Relaxed structures: NiAl(110) on HfO2(210) (polar orthorhombic hafnia structure)

The metal film is strained to fit the substrate, and the learned potential PET-MAD placed it. DFT then relaxed the substrate's upper half and the film's two nearest planes, with the rest of the film rigid.

The substrate's slab alone (32 Hf and 64 O atoms), relaxed in r2SCAN+rVV10:
96
Lattice="0 5.0449 0 -22.6341 0 0 0 0 27.9804" pbc="T T F"
O -12.435 0.884 5.508
O -1.118 0.884 5.508
O -18.234 1.157 5.5
O -6.917 1.157 5.5
Hf -16.693 0.134 6.146
Hf -5.376 0.134 6.146
O -15.107 1.349 6.277
O -3.789 1.349 6.277
Hf -22.422 2.067 6.303
Hf -11.105 2.067 6.303
O -20.806 0.938 6.467
O -9.489 0.938 6.467
O -14.992 3.916 6.505
O -3.675 3.916 6.505
O -20.796 3.449 6.583
O -9.479 3.449 6.583
Hf -19.159 2.287 6.874
Hf -7.842 2.287 6.874
O -17.449 3.438 6.861
O -6.132 3.438 6.861
Hf -13.508 0.112 7.008
Hf -2.191 0.112 7.008
O -12.268 3.43 7.223
O -0.951 3.43 7.223
Hf -15.618 2.605 7.928
Hf -4.301 2.605 7.928
O -16.953 0.897 7.959
O -5.636 0.897 7.959
O -11.587 0.979 8.012
O -0.269 0.979 8.012
Hf -21.048 4.888 8.193
Hf -9.731 4.888 8.193
O -19.462 1.214 8.583
O -8.145 1.214 8.583
O -14.121 1.268 8.686
O -2.804 1.268 8.686
O -19.382 3.75 8.79
O -8.065 3.75 8.79
O -14.081 3.77 8.994
O -2.764 3.77 8.994
Hf -12.394 2.526 9.221
Hf -1.077 2.526 9.221
O -21.829 3.243 9.258
O -10.512 3.243 9.258
Hf -17.895 0.004 9.523
Hf -6.578 0.004 9.523
O -16.786 3.215 9.529
O -5.469 3.215 9.529
O -21.295 0.719 10.227
O -9.978 0.719 10.227
Hf -20.141 2.461 10.269
Hf -8.824 2.461 10.269
Hf -14.255 0.076 10.544
Hf -2.938 0.076 10.544
O -16.172 0.732 10.54
O -4.855 0.732 10.54
O -12.593 1.29 10.828
O -1.276 1.29 10.828
O -18.631 1.208 11.026
O -7.314 1.208 11.026
O -12.571 3.833 11.115
O -1.254 3.833 11.115
O -18.556 3.716 11.227
O -7.239 3.716 11.227
Hf -16.948 2.382 11.606
Hf -5.631 2.382 11.606
O -21.064 3.425 11.828
O -9.746 3.425 11.828
O -15.096 3.546 11.771
O -3.779 3.546 11.771
Hf -22.388 0.096 11.896
Hf -11.071 0.096 11.896
O -14.431 0.966 12.557
O -3.114 0.966 12.557
Hf -13.189 2.673 12.795
Hf -1.872 2.673 12.795
O -20.567 0.923 12.906
O -9.25 0.923 12.906
Hf -18.841 4.81 12.918
Hf -7.524 4.81 12.918
O -17.217 0.946 13.217
O -5.9 0.946 13.217
O -11.709 1.417 13.306
O -0.392 1.417 13.306
O -17.191 3.48 13.33
O -5.874 3.48 13.33
O -11.574 3.894 13.53
O -0.257 3.894 13.53
Hf -15.583 4.628 13.467
Hf -4.266 4.628 13.467
Hf -21.313 2.667 13.642
Hf -9.996 2.667 13.642
O -14.25 3.461 14.286
O -2.933 3.461 14.286
O -19.778 3.691 14.293
O -8.461 3.691 14.293

The strained film alone (40 Al and 40 Ni atoms), relaxed in r2SCAN+rVV10:
80
Lattice="0 5.0449 0 -22.6341 0 0 0 0 27.9804" pbc="T T F"
Al -21.951 0.187 16.425
Al -6.107 0.692 16.425
Al -12.897 1.196 16.425
Al -19.687 1.701 16.425
Al -3.843 2.205 16.425
Al -10.634 2.71 16.425
Al -17.424 3.214 16.425
Al -1.58 3.719 16.425
Al -8.37 4.223 16.425
Al -15.161 4.728 16.425
Ni -10.634 0.187 16.581
Ni -17.424 0.692 16.581
Ni -1.58 1.196 16.581
Ni -8.37 1.701 16.581
Ni -15.161 2.205 16.581
Ni -21.951 2.71 16.581
Ni -6.107 3.214 16.581
Ni -12.897 3.719 16.581
Ni -19.687 4.223 16.581
Ni -3.843 4.728 16.581
Al -2.712 0.439 18.54
Al -9.502 0.944 18.54
Al -16.292 1.448 18.54
Al -0.448 1.953 18.54
Al -7.238 2.457 18.54
Al -14.029 2.962 18.54
Al -20.819 3.466 18.54
Al -4.975 3.971 18.54
Al -11.765 4.475 18.54
Al -18.555 4.98 18.54
Ni -14.029 0.439 18.563
Ni -20.819 0.944 18.563
Ni -4.975 1.448 18.563
Ni -11.765 1.953 18.563
Ni -18.555 2.457 18.563
Ni -2.712 2.962 18.563
Ni -9.502 3.466 18.563
Ni -16.292 3.971 18.563
Ni -0.448 4.475 18.563
Ni -7.238 4.98 18.563
Al -21.95 0.186 20.595
Ni -10.633 0.186 20.595
Ni -17.423 0.691 20.595
Al -6.106 0.691 20.595
Al -12.897 1.195 20.595
Ni -1.58 1.195 20.595
Al -19.687 1.7 20.595
Ni -8.37 1.7 20.595
Ni -15.16 2.204 20.595
Al -3.843 2.204 20.595
Ni -21.95 2.709 20.595
Al -10.633 2.709 20.595
Al -17.423 3.213 20.595
Ni -6.106 3.213 20.595
Ni -12.897 3.718 20.595
Al -1.58 3.718 20.595
Ni -19.687 4.222 20.595
Al -8.37 4.222 20.595
Al -15.16 4.727 20.595
Ni -3.843 4.727 20.595
Ni -14.028 0.439 22.615
Al -2.711 0.439 22.615
Ni -20.819 0.943 22.615
Al -9.502 0.943 22.615
Al -16.292 1.448 22.615
Ni -4.975 1.448 22.615
Ni -11.765 1.952 22.615
Al -0.448 1.952 22.615
Ni -18.555 2.457 22.615
Al -7.238 2.457 22.615
Al -14.028 2.961 22.615
Ni -2.711 2.961 22.615
Al -20.819 3.466 22.615
Ni -9.502 3.466 22.615
Ni -16.292 3.97 22.615
Al -4.975 3.97 22.615
Al -11.765 4.475 22.615
Ni -0.448 4.475 22.615
Al -18.555 4.979 22.615
Ni -7.238 4.979 22.615
